Relaxed crystal structures

La2CoMnO6 (P21/c), relaxed in r2SCAN+U:
{"group": "P2_1/c", "cell": {"a": 5.521, "b": 5.517, "c": 9.56, "beta": 125.54}, "sites": [["La", "4e", 0.2443, 0.0293, 0.7502], ["Co", "2a", 0, 0, 0], ["Mn", "2d", 0.5, 0, 0.5], ["O", "4e", 0.1948, 0.2135, 0.4628], ["O", "4e", 0.2506, 0.73, 0.4617], ["O", "4e", 0.3299, 0.0107, 0.2595]]}

La2CuCoO6 (R-3), relaxed in r2SCAN+U:
{"group": "R-3", "cell": {"a": 5.54, "c": 13.145}, "sites": [["La", "6c", 0, 0, 0.2498], ["Cu", "3a", 0, 0, 0], ["Co", "3b", 0, 0, 0.5], ["O", "18f", 0.5595, 1.0002, 0.2491]]}

La2NiCoO6 (P21/c), relaxed in r2SCAN+U:
{"group": "P2_1/c", "cell": {"a": 5.493, "b": 5.43, "c": 9.469, "beta": 125.64}, "sites": [["La", "4e", 0.2462, 0.0172, 0.7501], ["Ni", "2a", 0, 0, 0], ["Co", "2d", 0.5, 0, 0.5], ["O", "4e", 0.2036, 0.2241, 0.4652], ["O", "4e", 0.2447, 0.735, 0.4661], ["O", "4e", 0.3211, 0.0059, 0.2571]]}
